Relaxed surfaces of ZrFe2 (P63/mmc)

Miller indices refer to the conventional cell with roughly a = 5.0 Å, c = 8.2 Å. A slab's termination, or an adsorbate's site, needn't be the most stable one. Unless it was free, the lattice is the bulk crystal's, which may come from another functional.

A (10-10) slab (16 Fe and 8 Zr atoms, net moment 32.6 μB), relaxed in r2SCAN:
24
Lattice="5.0362 0 0 0 8.1938 0 0 0 22.2763" pbc="T T F"
Zr 0 4.568 7.511
Fe 2.518 6.145 7.548
Zr 0 7.723 7.511
Fe 1.228 2.048 8.309
Fe 3.808 2.048 8.309
Fe 2.518 0.015 8.934
Fe 2.518 4.081 8.934
Fe 1.241 6.145 9.652
Fe 3.795 6.145 9.652
Zr 0 0.498 10.426
Fe 2.518 2.048 10.437
Zr 0 3.599 10.426
Fe 0 6.145 11.839
Zr 2.518 4.595 11.85
Zr 2.518 7.695 11.85
Fe 1.277 2.048 12.625
Fe 3.759 2.048 12.625
Fe 0 4.112 13.342
Fe 0 8.178 13.342
Fe 1.29 6.145 13.967
Fe 3.747 6.145 13.967
Fe 0 2.048 14.728
Zr 2.518 0.471 14.765
Zr 2.518 3.626 14.765

A (10-10) slab with O added as an adsorbate (32 Fe, 1 O and 16 Zr atoms, net moment 65.2 μB), relaxed in r2SCAN with the first 24 atoms held:
49
Lattice="5.0362 8.1938 0 -5.0362 8.1938 0 0 0 22.2763" pbc="T T F"
Zr 0 4.568 6.261
Fe -2.518 6.145 6.298
Fe 2.518 6.145 6.298
Zr 0 7.723 6.261
Zr 0 12.762 6.261
Zr 0 15.916 6.261
Fe -1.228 2.048 7.059
Fe 1.228 2.048 7.059
Fe -1.228 10.242 7.059
Fe 1.228 10.242 7.059
Fe -2.518 8.209 7.684
Fe 2.518 8.209 7.684
Fe -2.518 12.275 7.684
Fe 2.518 12.275 7.684
Fe -1.241 6.145 8.402
Fe 1.241 6.145 8.402
Fe -1.241 14.339 8.402
Fe 1.241 14.339 8.402
Zr 0 0.498 9.176
Zr 0 3.599 9.176
Zr 0 8.692 9.176
Fe -2.518 10.242 9.187
Fe 2.518 10.242 9.187
Zr 0 11.792 9.176
Zr -2.518 4.593 10.603
Zr 2.519 4.591 10.617
Fe 0.002 6.145 10.588
Zr -2.517 7.7 10.617
Zr 2.518 7.698 10.603
Fe 0.002 14.339 10.588
Fe 1.254 2.048 11.339
Fe -1.26 2.048 11.392
Fe -1.297 10.242 11.391
Fe 1.277 10.242 11.359
Fe 0.006 4.109 12.096
Fe 0.004 8.161 12.084
Fe 0.004 12.323 12.084
Fe 0.006 16.375 12.096
Fe -1.284 6.123 12.724
Fe 1.295 6.13 12.733
Fe -3.741 6.16 12.733
Fe 3.752 6.168 12.724
Fe 0.02 10.242 13.396
Fe -0.022 2.048 13.52
Zr 2.505 8.674 13.506
Zr 2.505 11.81 13.506
Zr -2.54 8.681 13.581
Zr -2.54 11.803 13.581
O -3.434 10.24 14.587

A (10-10) slab (32 Fe and 16 Zr atoms, net moment 64.8 μB), relaxed in r2SCAN with the first 24 atoms held:
48
Lattice="5.0362 8.1938 0 -5.0362 8.1938 0 0 0 22.2763" pbc="T T F"
Zr 0 4.568 6.261
Fe -2.518 6.145 6.298
Fe 2.518 6.145 6.298
Zr 0 7.723 6.261
Zr 0 12.762 6.261
Zr 0 15.916 6.261
Fe -1.228 2.048 7.059
Fe 1.228 2.048 7.059
Fe -1.228 10.242 7.059
Fe 1.228 10.242 7.059
Fe -2.518 8.209 7.684
Fe 2.518 8.209 7.684
Fe -2.518 12.275 7.684
Fe 2.518 12.275 7.684
Fe -1.241 6.145 8.402
Fe 1.241 6.145 8.402
Fe -1.241 14.339 8.402
Fe 1.241 14.339 8.402
Zr 0 0.498 9.176
Zr 0 3.599 9.176
Zr 0 8.692 9.176
Fe -2.518 10.242 9.187
Fe 2.518 10.242 9.187
Zr 0 11.792 9.176
Zr -2.518 4.594 10.602
Zr 2.517 4.595 10.602
Fe 0 6.146 10.588
Zr -2.519 7.696 10.602
Zr 2.519 7.696 10.602
Fe 0 14.338 10.588
Fe -3.762 10.242 11.373
Fe -1.278 10.242 11.378
Fe 1.278 10.242 11.377
Fe 3.762 10.242 11.373
Fe 0 4.114 12.093
Fe -0.001 8.178 12.093
Fe -0.001 12.306 12.093
Fe 0 16.371 12.093
Fe -3.747 6.143 12.719
Fe -1.289 6.146 12.72
Fe 1.289 6.147 12.719
Fe 3.747 6.145 12.72
Fe -0.001 2.048 13.474
Zr -2.527 8.664 13.517
Zr 2.519 8.663 13.517
Fe 0.001 10.242 13.47
Zr -2.527 11.821 13.517
Zr 2.519 11.821 13.517
